Relaxed structures from a DFT study of interstitial H near the interface of Al2O3 on Al0.25Ga0.75N(0001)

They can include metastable forms and reference structures, such as a clean host or a free molecule. Learned potentials proposed many of the starting structures, and made any amorphous part.

A periodic cell (Al71Ga56H5N75O79, net moment 1 μB), relaxed in r2SCAN:
286
Lattice="11.4785 0 0 -0.4415 11.47 0 -0.3357 -0.4538 23.5157" pbc="T T T"
N 3.491 0.885 0.01
N 5.575 3.178 0.028
N 8.719 2.397 0.144
N 2.525 4 0.121
N 10.946 4.796 0.113
N 7.84 5.495 0.057
N 0.799 10.091 0.055
N 0.354 1.682 0.19
N 4.708 6.291 0.197
N 6.916 8.593 0.179
N 6.533 0.163 0.31
N 1.733 7.082 0.271
N 10.037 7.845 0.32
N 3.944 9.328 0.252
N 9.111 10.921 0.328
Al 5.173 1.458 0.724
Ga 2.178 2.178 0.724
Ga 10.472 3.004 0.747
Ga 7.346 3.72 0.687
Ga 4.32 4.464 0.766
Ga 1.217 5.256 0.806
Ga 9.566 6.001 0.81
Ga 6.536 6.763 0.78
Al 3.483 7.572 0.845
Ga 0.352 8.352 0.849
Ga 2.561 10.624 0.761
Ga 10.955 11.34 0.806
Al 8.28 0.719 0.879
Ga 8.663 9.091 0.9
Al 5.663 9.836 0.859
N 5.169 1.391 2.667
N 2.152 2.166 2.696
N 10.513 2.967 2.698
N 7.395 3.725 2.683
N 4.314 4.489 2.723
N 6.519 6.797 2.734
N 3.395 7.558 2.731
N 5.658 9.89 2.744
N 2.549 10.667 2.719
N 10.946 11.369 2.747
N 8.236 0.681 2.756
N 1.236 5.303 2.755
N 9.607 6.012 2.762
N 0.391 8.305 2.789
N 8.72 9.089 2.815
Al 6.5 0.181 3.339
Al 3.442 0.93 3.335
Ga 5.636 3.19 3.318
Ga 2.545 3.973 3.34
Ga 3.867 9.363 3.347
Ga 0.364 1.696 3.352
Ga 8.733 2.473 3.35
Ga 10.947 4.743 3.376
Ga 7.828 5.5 3.359
Ga 4.75 6.281 3.353
Al 1.68 7.043 3.373
Ga 10.066 7.806 3.381
Ga 6.949 8.577 3.407
Ga 0.806 10.113 3.395
Ga 9.16 10.89 3.392
N 6.522 0.172 5.242
N 3.408 0.891 5.253
N 0.315 1.718 5.311
N 8.787 2.47 5.31
N 5.647 3.207 5.278
N 2.546 3.972 5.293
N 10.93 4.7 5.337
N 7.811 5.541 5.317
N 4.798 6.311 5.315
N 1.666 7.032 5.271
N 10.036 7.836 5.335
N 3.842 9.385 5.301
N 0.829 10.123 5.343
N 9.172 10.833 5.347
N 6.99 8.557 5.363
Ga 8.286 0.676 5.924
Ga 5.178 1.423 5.902
Ga 2.101 2.188 5.941
Al 10.507 2.953 5.942
Ga 7.418 3.724 5.91
Ga 4.321 4.499 5.884
Ga 1.226 5.25 5.946
Ga 9.613 6.021 5.914
Al 6.532 6.803 5.913
Ga 3.428 7.579 5.912
Ga 0.35 8.323 5.934
Al 8.736 9.082 5.931
Ga 5.634 9.864 5.918
Al 2.554 10.629 5.924
Ga 11.391 -0.085 5.957
N 4.276 4.485 7.832
N 6.54 6.803 7.814
N 8.756 9.094 7.836
N 2.575 10.602 7.829
N -0.052 -0.054 7.92
N 8.287 0.699 7.889
N 5.167 1.438 7.86
N 2.065 2.225 7.927
N 10.504 2.898 7.857
N 7.446 3.687 7.869
N 1.263 5.22 7.928
N 9.633 6.005 7.861
N 3.434 7.623 7.87
N 0.352 8.312 7.888
N 5.59 9.87 7.879
Ga 5.636 3.228 8.435
Ga 7.861 5.503 8.443
Ga 4.748 6.291 8.391
Ga 6.97 8.622 8.438
Ga 6.508 0.189 8.511
Ga 3.4 0.917 8.511
Al 0.338 1.687 8.535
Al 8.759 2.439 8.458
Al 2.58 3.964 8.48
Ga 10.923 4.711 8.502
Ga 1.682 7.047 8.506
Ga 10.066 7.785 8.502
Al 3.858 9.374 8.476
Ga 0.814 10.092 8.533
Ga 9.202 10.885 8.495
N 8.79 2.456 10.348
N 4.768 6.276 10.324
N 5.617 3.262 10.382
N 2.673 3.978 10.402
N 7.836 5.516 10.408
N 6.945 8.685 10.418
N 3.861 9.407 10.384
N 9.222 10.88 10.448
N 6.468 0.193 10.491
N 3.375 0.884 10.491
N 0.312 1.682 10.489
N 10.891 4.688 10.486
N 1.701 7.025 10.491
N 10.07 7.75 10.459
N 0.857 10.043 10.506
Ga 6.523 6.849 10.804
Ga 7.42 3.694 10.909
Ga 1.248 5.195 10.895
Ga 5.124 1.51 11.036
Al 10.471 2.924 11.041
Al 4.403 4.557 10.979
Ga 3.494 7.59 10.982
Ga 8.777 9.106 10.99
Al 5.59 9.902 11.003
Ga 8.293 0.678 11.065
Ga 2.09 2.227 11.062
Ga 0.35 8.255 11.143
Al 2.554 10.598 11.116
Ga -0.048 -0.176 11.172
Ga 9.561 5.997 11.171
H 8.338 0.714 12.601
O 4.831 4.802 12.744
O 1.193 5.001 12.738
O 6.617 7.149 12.739
O 7.353 3.371 12.761
O 3.882 7.43 12.796
O 9.077 8.975 12.824
O 5.343 9.833 12.755
O 4.725 2.051 12.867
O 10.419 2.971 12.874
O 2.605 10.784 12.921
O 1.865 2.428 12.993
O 8.998 6.097 13.025
O -0.231 10.749 12.99
H 6.451 6.263 13.109
O 0.229 7.891 13.067
Al 5.707 3.384 13.622
Al 8.275 7.658 13.622
Al 8.784 2.828 13.733
Al 0.521 3.567 13.672
Al 3.94 5.967 13.837
Al 0.822 6.381 13.792
Al 5.236 8.282 13.763
Al 4.171 10.723 13.836
Al 10.619 9.24 13.937
Al 3.308 2.209 13.998
Al 1.151 11.194 14.186
O 8.678 1.273 14.634
O -0.37 5.337 14.598
O 2.379 6.19 14.691
O 6.968 8.527 14.71
O 5.543 0.387 14.813
O 4.107 3.641 14.822
Al 9.33 5.665 14.817
O 5.118 6.748 14.888
O 4.214 9.303 14.9
O 3.091 0.73 15.005
O 9.595 7.584 14.998
O 0.429 0.817 15.055
O 6.643 2.905 15.101
O 9.014 3.918 15.057
O 0.75 9.684 15.123
O 9.471 10.187 15.112
Al 10.162 0.444 15.263
Al 7.036 1.08 15.44
O 0.875 3.36 15.408
O 7.501 5.827 15.479
Al 7.994 9.534 15.833
Al 6.514 7.215 16.023
Al 7.483 4.118 16.185
Al -0.119 4.73 16.334
Al 4.504 0.767 16.358
O 7.25 10.991 16.407
Al 2.312 6.367 16.46
Al 0.551 1.929 16.555
Al 4.339 3.9 16.583
Al 4.002 9.038 16.602
O 2.482 8.115 16.747
O 10.307 1.268 16.788
O 9.716 5.677 16.798
Al 0.971 9.148 16.777
O 0.694 6.149 16.901
Al 9.648 7.463 16.922
O 6.147 1.333 17.04
O 7.966 8.144 16.955
O 3.819 2.295 17.113
O 5.923 4.449 17.229
O 5.293 7.93 17.207
O 3.253 5.138 17.296
O 10.787 8.796 17.29
O 3.942 10.679 17.303
O -0.22 3.401 17.543
O 8.473 3.692 17.666
Al 7.158 0.281 17.936
O 1.514 1.325 17.982
Al 9.603 2.38 17.951
O 1.557 9.825 18.362
O 8.479 1.105 18.648
Al 9.066 5.238 18.556
Al 3.268 2.247 18.803
O 9.715 7.112 18.839
Al 5.061 7.581 18.944
Al 10.272 9.221 18.975
Al 1.516 -0.069 19.107
Al 5.882 4.551 19.064
O 5.893 10.704 19.09
O 2.095 3.597 19.193
O 3.735 8.739 19.227
O 8.669 10.018 19.181
Al 4.078 10.583 19.227
O -0.64 10.931 19.185
Al 0.269 3.369 19.335
Al 2.919 5.223 19.255
O 4.64 5.922 19.304
O 1.686 6.567 19.351
O 3.395 0.541 19.465
O 10.55 2.064 19.48
O 4.777 3.194 19.519
O 10.639 4.846 19.47
Al 1.937 8.373 19.515
Al 9.837 0.395 19.565
O 7.523 5.126 19.569
Al -0.188 6.572 19.678
Al 7.103 9.603 19.723
O 6.494 8.009 19.792
O 0.111 8.425 19.933
O 1.577 -0.337 21.016
O 6.705 1.995 21.203
O 0.538 3.534 21.21
O 3.033 5.038 21.171
O 3.973 10.529 21.181
O 9.279 0.522 21.285
O 2.043 8.595 21.331
O 3.394 2.208 21.424
Al 5.217 2.849 21.425
O 5.784 4.678 21.405
O 10.806 6.285 21.441
O 8.928 3.766 21.462
Al 7.583 5.046 21.517
O 7.229 9.673 21.49
Al 3.174 0.383 21.555
O 8.011 6.844 21.595
O 4.811 7.561 21.58
O 10.013 9.197 21.602
Al 0.467 9.523 21.629
Al 10.584 4.464 21.724
Al 8.322 2.036 21.767
Al 2.228 3.556 21.761
Al 4.459 5.813 21.849
Al 6.617 7.99 21.755
Al 3.66 8.923 21.909
Al 9.622 7.458 22.011
Al 8.74 10.393 22.029
H 0.014 1.204 22.683
H 6.228 -0.308 22.8
H 1.362 6.647 22.766

A periodic cell (Al71Ga56H5N75O79, charge -1), relaxed in r2SCAN:
286
Lattice="11.4785 0 0 -0.4415 11.47 0 -0.3357 -0.4538 23.5157" pbc="T T T"
N 3.49 0.887 0.009
N 5.574 3.178 0.027
N 8.722 2.398 0.141
N 2.527 3.999 0.114
N 10.948 4.797 0.101
N 7.843 5.496 0.06
N 0.798 10.092 0.054
N 0.355 1.682 0.186
N 4.709 6.291 0.196
N 6.919 8.594 0.177
N 3.946 9.33 0.249
N 6.535 0.165 0.304
N 1.735 7.083 0.265
N 10.04 7.845 0.316
N 9.112 10.921 0.32
Al 5.173 1.457 0.721
Ga 2.179 2.179 0.718
Ga 10.475 3.008 0.738
Ga 7.349 3.719 0.68
Ga 4.319 4.466 0.759
Ga 1.218 5.256 0.794
Ga 9.572 6.001 0.802
Ga 6.538 6.764 0.774
Al 3.485 7.575 0.839
Ga 0.354 8.354 0.843
Ga 2.563 10.624 0.755
Ga 10.953 11.341 0.8
Al 8.282 0.72 0.872
Ga 8.665 9.093 0.892
Al 5.664 9.838 0.853
N 8.238 0.684 2.748
N 5.17 1.393 2.661
N 2.151 2.169 2.69
N 10.515 2.97 2.689
N 7.396 3.727 2.673
N 4.314 4.491 2.713
N 1.24 5.307 2.743
N 6.521 6.801 2.724
N 3.395 7.562 2.722
N 5.659 9.896 2.736
N 2.55 10.671 2.713
N 10.946 11.374 2.741
N 9.613 6.016 2.752
N 0.395 8.31 2.78
N 8.723 9.095 2.804
Al 6.502 0.185 3.337
Al 3.442 0.934 3.332
Ga 8.735 2.476 3.345
Ga 5.637 3.194 3.312
Ga 2.547 3.977 3.336
Ga 7.832 5.504 3.348
Ga 4.75 6.285 3.343
Ga 3.869 9.367 3.343
Ga 0.363 1.701 3.351
Ga 10.953 4.745 3.368
Al 1.681 7.047 3.368
Ga 10.069 7.813 3.371
Ga 6.951 8.583 3.397
Ga 0.807 10.118 3.392
Ga 9.16 10.894 3.391
N 6.526 0.18 5.233
N 3.407 0.9 5.244
N 0.313 1.726 5.306
N 8.789 2.478 5.296
N 5.646 3.214 5.261
N 2.547 3.978 5.283
N 10.938 4.702 5.32
N 7.818 5.548 5.294
N 4.795 6.317 5.292
N 1.666 7.038 5.261
N 10.04 7.852 5.314
N 6.992 8.565 5.339
N 3.843 9.392 5.289
N 0.829 10.132 5.334
N 9.172 10.843 5.34
Ga 8.287 0.689 5.931
Ga 5.18 1.43 5.9
Ga 2.101 2.196 5.944
Al 10.503 2.962 5.948
Ga 7.418 3.732 5.904
Ga 4.324 4.507 5.884
Ga 1.229 5.257 5.946
Ga 9.623 6.033 5.891
Al 6.532 6.81 5.894
Ga 3.431 7.584 5.911
Ga 0.352 8.331 5.933
Al 8.733 9.089 5.93
Ga 5.64 9.868 5.919
Al 2.556 10.636 5.921
Ga 11.39 -0.078 5.96
N 5.169 1.443 7.842
N 7.442 3.703 7.84
N 4.279 4.495 7.814
N 9.662 6.028 7.812
N 6.536 6.807 7.767
N 8.752 9.1 7.82
N 2.574 10.613 7.817
N -0.054 -0.044 7.913
N 8.291 0.72 7.885
N 2.062 2.234 7.918
N 10.495 2.912 7.857
N 1.268 5.23 7.915
N 3.437 7.631 7.854
N 0.36 8.326 7.877
N 5.596 9.872 7.859
Ga 5.638 3.239 8.441
Ga 7.877 5.535 8.403
Ga 4.769 6.3 8.41
Ga 6.511 0.189 8.508
Ga 3.405 0.928 8.508
Al 0.33 1.698 8.542
Al 8.738 2.47 8.493
Al 2.59 3.977 8.486
Ga 10.921 4.729 8.5
Ga 1.688 7.057 8.506
Ga 10.066 7.803 8.497
Ga 6.963 8.595 8.473
Al 3.865 9.383 8.469
Ga 0.815 10.105 8.534
Ga 9.193 10.888 8.501
N 7.945 5.57 10.285
N 4.734 6.288 10.309
N 8.748 2.509 10.373
N 5.587 3.252 10.358
N 2.668 3.984 10.389
N 10.084 7.792 10.442
N 6.932 8.654 10.39
N 3.859 9.426 10.362
N 9.213 10.89 10.439
N 6.472 0.194 10.466
N 3.372 0.893 10.474
N 0.301 1.694 10.491
N 10.909 4.704 10.469
N 1.693 7.038 10.482
N 0.857 10.063 10.499
Ga 1.261 5.199 10.897
Ga 5.14 1.509 11.019
Ga 2.094 2.24 11.049
Al 10.442 2.946 11.037
Ga 7.337 3.854 11.004
Al 4.426 4.581 11.037
Ga 3.504 7.607 10.955
Ga 8.724 9.107 10.986
Al 5.614 9.885 10.997
Ga 8.281 0.718 11.07
Ga 9.579 6.035 11.132
Ga 6.509 6.669 11.063
Ga 0.348 8.275 11.134
Al 2.561 10.609 11.107
Ga -0.067 -0.173 11.175
H 6.322 5.135 11.903
H 8.369 0.63 12.602
O 1.125 4.99 12.735
O 6.602 7.461 12.735
O 5.312 9.94 12.736
O 7.329 3.21 12.785
O 4.43 4.663 12.844
O 3.857 7.502 12.77
O 9.078 8.993 12.818
O 4.743 1.974 12.855
O 10.416 2.97 12.874
O 2.575 10.798 12.905
O 1.872 2.4 12.99
O 8.982 6.136 12.978
O 0.222 7.895 13.045
O -0.249 10.748 12.993
Al 5.67 3.359 13.646
Al 0.532 3.526 13.649
Al 8.154 7.694 13.551
Al 5.302 8.321 13.69
Al 8.779 2.823 13.755
Al 3.917 6.069 13.804
Al 0.8 6.384 13.779
Al 4.151 10.765 13.84
Al 10.57 9.219 13.928
Al 3.327 2.142 13.976
Al 1.14 11.163 14.183
O -0.395 5.419 14.635
O 8.696 1.276 14.657
O 2.354 6.202 14.679
Al 9.3 5.715 14.759
O 6.943 8.589 14.788
O 5.551 0.395 14.85
O 4.163 3.425 14.911
O 5.077 6.779 14.904
O 4.209 9.318 14.865
O 3.102 0.667 15
O 9.024 3.962 15.045
O 9.553 7.606 14.989
O 0.439 0.806 15.076
O 6.68 2.916 15.128
O 0.747 9.659 15.125
O 9.475 10.189 15.135
Al 10.168 0.439 15.279
O 0.817 3.365 15.397
Al 7.043 1.099 15.46
O 7.502 5.85 15.528
Al 7.995 9.55 15.867
Al 6.485 7.237 15.995
Al 7.496 4.142 16.189
Al -0.156 4.747 16.331
Al 4.507 0.759 16.37
Al 2.322 6.339 16.449
O 7.274 11.023 16.441
Al 0.542 1.935 16.563
Al 4.352 3.835 16.617
Al 4.009 9.027 16.551
O 10.308 1.265 16.809
O 9.718 5.699 16.848
O 2.493 8.094 16.755
Al 0.98 9.126 16.775
Al 9.624 7.477 16.901
O 0.725 6.101 16.957
O 7.973 8.177 17.007
O 6.138 1.344 17.068
O 3.801 2.249 17.182
O 5.29 7.943 17.218
O 5.925 4.423 17.252
O 3.267 5.109 17.299
O 10.802 8.768 17.301
O 3.944 10.656 17.308
O -0.226 3.408 17.555
O 8.481 3.699 17.676
Al 7.154 0.297 17.955
O 1.484 1.33 18.014
Al 9.602 2.383 17.964
O 1.564 9.815 18.365
Al 9.071 5.25 18.564
O 8.474 1.115 18.678
Al 3.272 2.235 18.857
O 9.72 7.135 18.89
Al 5.059 7.579 18.938
Al 10.261 9.186 18.98
Al 1.505 -0.083 19.105
Al 5.888 4.548 19.065
O 5.892 10.703 19.1
O 2.1 3.593 19.223
Al 2.92 5.222 19.244
O 8.671 10.02 19.205
Al 4.076 10.567 19.214
O -0.642 10.906 19.19
Al 0.273 3.356 19.332
O 4.642 5.919 19.317
O 3.738 8.729 19.271
O 1.694 6.565 19.377
O 3.389 0.519 19.484
O 10.551 2.057 19.494
O 4.789 3.192 19.548
O 10.635 4.84 19.508
Al 1.943 8.37 19.524
Al 9.841 0.384 19.563
O 7.525 5.127 19.582
Al -0.177 6.573 19.684
Al 7.1 9.593 19.714
O 6.489 8 19.801
O 0.124 8.43 19.953
O 1.57 -0.342 21.024
O 6.706 1.985 21.218
O 0.537 3.517 21.218
O 3.036 5.036 21.178
O 3.981 10.529 21.195
O 9.287 0.52 21.291
O 2.045 8.592 21.347
O 3.391 2.2 21.418
Al 5.222 2.849 21.426
O 5.789 4.677 21.422
Al 3.174 0.372 21.546
O 8.924 3.762 21.467
Al 7.585 5.045 21.515
O 10.822 6.289 21.456
O 7.225 9.67 21.487
O 8.014 6.841 21.602
O 4.816 7.557 21.596
O 10.012 9.192 21.609
Al 0.466 9.516 21.622
Al 2.228 3.553 21.749
Al 10.585 4.465 21.696
Al 8.328 2.032 21.761
Al 4.461 5.811 21.844
Al 6.618 7.988 21.75
Al 3.667 8.921 21.902
Al 9.626 7.455 22.005
Al 8.737 10.388 22.019
H 0.016 1.204 22.68
H 6.226 -0.306 22.794
H 1.363 6.651 22.76

A periodic cell (Al71Ga56H5N75O79, charge -1), relaxed in r2SCAN:
286
Lattice="11.4785 0 0 -0.4415 11.47 0 -0.3357 -0.4538 23.5157" pbc="T T T"
N 3.494 0.882 0.01
N 5.581 3.173 0.035
N 8.724 2.394 0.141
N 2.532 3.996 0.117
N 10.951 4.794 0.096
N 7.846 5.49 0.062
N 0.804 10.089 0.052
N 0.357 1.679 0.184
N 4.714 6.287 0.195
N 6.924 8.588 0.179
N 3.954 9.326 0.249
N 6.538 0.159 0.306
N 1.739 7.079 0.265
N 10.044 7.841 0.31
N 9.114 10.916 0.316
Al 5.176 1.454 0.719
Ga 2.183 2.174 0.712
Ga 10.476 3.006 0.732
Ga 7.35 3.714 0.679
Ga 2.568 10.619 0.748
Ga 4.324 4.461 0.758
Ga 1.22 5.251 0.791
Ga 9.574 5.998 0.795
Ga 6.54 6.758 0.773
Al 3.489 7.57 0.833
Ga 0.356 8.349 0.837
Ga 10.956 11.334 0.791
Al 8.285 0.714 0.868
Ga 8.67 9.085 0.887
Al 5.669 9.832 0.854
N 8.235 0.676 2.747
N 5.168 1.387 2.661
N 2.148 2.161 2.687
N 10.508 2.964 2.686
N 7.392 3.72 2.677
N 4.311 4.485 2.717
N 1.232 5.299 2.744
N 9.605 6.009 2.749
N 6.517 6.792 2.727
N 3.393 7.554 2.72
N 5.657 9.887 2.739
N 2.548 10.661 2.71
N 10.943 11.364 2.734
N 0.388 8.301 2.778
N 8.72 9.083 2.804
Al 6.497 0.178 3.332
Al 3.44 0.924 3.324
Ga 0.357 1.692 3.336
Ga 8.728 2.47 3.343
Ga 5.633 3.187 3.312
Ga 2.542 3.97 3.329
Ga 4.746 6.278 3.344
Ga 3.865 9.357 3.339
Ga 10.941 4.74 3.364
Ga 7.826 5.495 3.35
Al 1.677 7.041 3.36
Ga 10.065 7.799 3.373
Ga 6.947 8.572 3.398
Ga 0.804 10.108 3.384
Ga 9.158 10.884 3.38
N 6.512 0.172 5.23
N 3.403 0.884 5.237
N 0.299 1.712 5.289
N 8.773 2.469 5.3
N 5.637 3.208 5.267
N 2.533 3.968 5.28
N 10.912 4.697 5.32
N 7.8 5.535 5.302
N 4.787 6.308 5.299
N 1.658 7.032 5.254
N 10.028 7.828 5.322
N 6.981 8.551 5.346
N 3.833 9.377 5.288
N 0.821 10.117 5.329
N 9.164 10.827 5.329
Ga 11.382 -0.092 5.945
Ga 8.277 0.671 5.914
Ga 5.17 1.426 5.9
Ga 2.088 2.174 5.918
Al 10.494 2.949 5.933
Ga 7.404 3.725 5.918
Ga 4.311 4.499 5.881
Ga 1.206 5.252 5.925
Ga 9.593 6.015 5.916
Al 6.522 6.796 5.907
Ga 3.42 7.571 5.912
Ga 0.341 8.317 5.931
Al 8.726 9.074 5.921
Ga 5.626 9.861 5.909
Al 2.546 10.623 5.916
N 5.158 1.45 7.849
N 10.488 2.892 7.839
N 4.25 4.489 7.817
N 6.525 6.794 7.792
N 8.743 9.083 7.811
N 2.563 10.598 7.814
N -0.065 -0.066 7.897
N 8.278 0.692 7.864
N 2.044 2.199 7.88
N 7.425 3.688 7.87
N 1.223 5.225 7.884
N 9.6 6 7.856
N 3.42 7.613 7.861
N 0.341 8.303 7.879
N 5.577 9.869 7.851
Al 2.529 3.953 8.416
Ga 4.748 6.29 8.419
Ga 6.952 8.608 8.439
Ga 6.497 0.188 8.501
Ga 3.395 0.916 8.501
Al 0.32 1.674 8.521
Al 8.739 2.431 8.457
Ga 5.61 3.245 8.463
Ga 10.892 4.708 8.499
Ga 7.826 5.508 8.484
Ga 1.669 7.033 8.51
Ga 10.047 7.781 8.501
Al 3.851 9.367 8.469
Ga 0.803 10.085 8.528
Ga 9.188 10.87 8.484
N 8.772 2.434 10.329
N 2.551 3.937 10.279
N 4.754 6.272 10.331
N 5.565 3.313 10.404
N 7.797 5.515 10.436
N 10.05 7.746 10.446
N 6.926 8.69 10.367
N 3.852 9.407 10.357
N 9.22 10.862 10.415
N 6.459 0.208 10.453
N 3.381 0.886 10.471
N 0.293 1.66 10.469
N 10.848 4.679 10.46
N 1.68 7.003 10.486
N 0.849 10.036 10.491
Ga 1.219 5.168 10.917
Ga 5.14 1.535 11.038
Ga 2.077 2.211 11.018
Al 10.446 2.908 11.031
Ga 7.397 3.685 10.954
Al 4.223 4.567 10.973
Ga 6.483 6.848 10.974
Ga 3.486 7.585 10.99
Ga 8.736 9.1 10.987
Al 5.586 9.911 10.997
Ga 8.282 0.661 11.08
Ga 0.331 8.246 11.133
Al 2.558 10.592 11.101
Ga -0.068 -0.194 11.168
Ga 9.529 5.996 11.175
H 8.365 0.489 12.599
O 3.768 4.801 12.603
O 7.488 3.087 12.713
O 0.951 4.967 12.734
O 6.579 7.408 12.716
O 5.323 9.956 12.734
O 4.851 2.071 12.847
O 3.849 7.576 12.789
O 9.061 8.989 12.813
O 10.461 2.904 12.866
O 2.587 10.79 12.886
O 1.922 2.377 12.96
O 8.988 6.14 13.006
O 0.212 7.904 13.036
O -0.244 10.759 12.988
H 6.045 4.94 13.446
Al 0.577 3.443 13.619
Al 8.134 7.686 13.552
Al 5.899 3.386 13.702
Al 5.28 8.331 13.697
Al 8.86 2.808 13.793
Al 3.893 6.065 13.764
Al 0.788 6.385 13.78
Al 4.159 10.8 13.847
Al 3.425 2.242 13.924
Al 10.574 9.221 13.921
Al 1.183 11.181 14.159
O 8.78 1.241 14.637
O -0.396 5.563 14.741
O 2.328 6.229 14.678
O 5.623 0.401 14.828
Al 9.307 5.752 14.791
O 6.943 8.578 14.771
O 3.194 0.712 14.923
O 4.26 3.518 14.857
O 5.039 6.818 14.901
O 4.215 9.357 14.871
O 9.51 7.648 15.004
O 0.501 0.831 15.063
O 9.092 3.986 15.053
O 0.78 9.69 15.122
O 9.512 10.188 15.129
O 6.837 2.851 15.152
Al 10.238 0.427 15.274
O 0.809 3.394 15.373
Al 7.125 1.056 15.463
O 7.529 5.864 15.573
Al 8.027 9.53 15.844
Al 6.461 7.227 15.983
Al 7.545 4.144 16.203
Al 4.564 0.773 16.341
Al -0.149 4.775 16.349
Al 2.322 6.343 16.445
O 7.323 11.009 16.438
Al 4.012 9.034 16.548
Al 0.575 1.961 16.553
Al 4.387 3.876 16.577
O 10.359 1.26 16.803
O 2.495 8.099 16.758
Al 0.996 9.145 16.772
O 9.725 5.723 16.894
Al 9.61 7.496 16.927
O 7.969 8.205 17.03
O 6.175 1.323 17.067
O 3.836 2.276 17.123
O 0.769 6.055 17.068
O 5.961 4.416 17.242
O 5.294 7.949 17.218
O 3.305 5.129 17.284
O 10.822 8.767 17.3
O 3.959 10.672 17.296
O -0.203 3.41 17.553
O 8.519 3.694 17.688
Al 7.19 0.282 17.954
O 1.536 1.343 17.995
Al 9.64 2.376 17.958
O 1.588 9.827 18.363
Al 9.083 5.25 18.582
O 8.51 1.111 18.668
Al 3.271 2.235 18.791
O 9.736 7.164 18.922
Al 5.071 7.58 18.935
Al 10.284 9.186 18.986
Al 1.53 -0.073 19.099
Al 5.9 4.542 19.052
O 5.918 10.692 19.094
O 2.117 3.599 19.203
Al 2.938 5.226 19.232
O 8.698 10.025 19.228
Al 4.099 10.58 19.2
O -0.617 10.914 19.176
Al 0.294 3.368 19.33
O 4.662 5.918 19.316
O 3.761 8.742 19.273
O 1.73 6.578 19.413
O 3.411 0.534 19.476
O 10.586 2.055 19.492
O 4.796 3.188 19.531
O 10.648 4.844 19.52
Al 1.968 8.381 19.526
Al 9.867 0.384 19.568
O 7.534 5.121 19.585
Al -0.146 6.58 19.677
Al 7.122 9.577 19.705
O 6.504 7.988 19.801
O 0.152 8.443 19.956
O 1.586 -0.333 21.019
O 6.713 1.985 21.215
O 0.557 3.522 21.216
O 3.053 5.027 21.176
O 4.002 10.541 21.195
O 9.302 0.523 21.293
O 3.41 2.202 21.435
Al 5.225 2.848 21.405
O 5.797 4.67 21.425
O 2.065 8.608 21.351
Al 3.191 0.378 21.539
O 8.935 3.76 21.467
Al 7.591 5.038 21.514
O 10.846 6.295 21.456
O 7.235 9.662 21.484
O 8.025 6.833 21.605
O 4.827 7.556 21.598
O 10.026 9.193 21.609
Al 0.483 9.52 21.615
Al 10.599 4.469 21.683
Al 6.628 7.981 21.747
Al 8.335 2.031 21.759
Al 2.245 3.551 21.751
Al 4.472 5.808 21.84
Al 3.686 8.93 21.898
Al 9.639 7.454 21.994
Al 8.745 10.385 22.011
H 0.018 1.202 22.678
H 6.226 -0.314 22.796
H 1.365 6.645 22.76
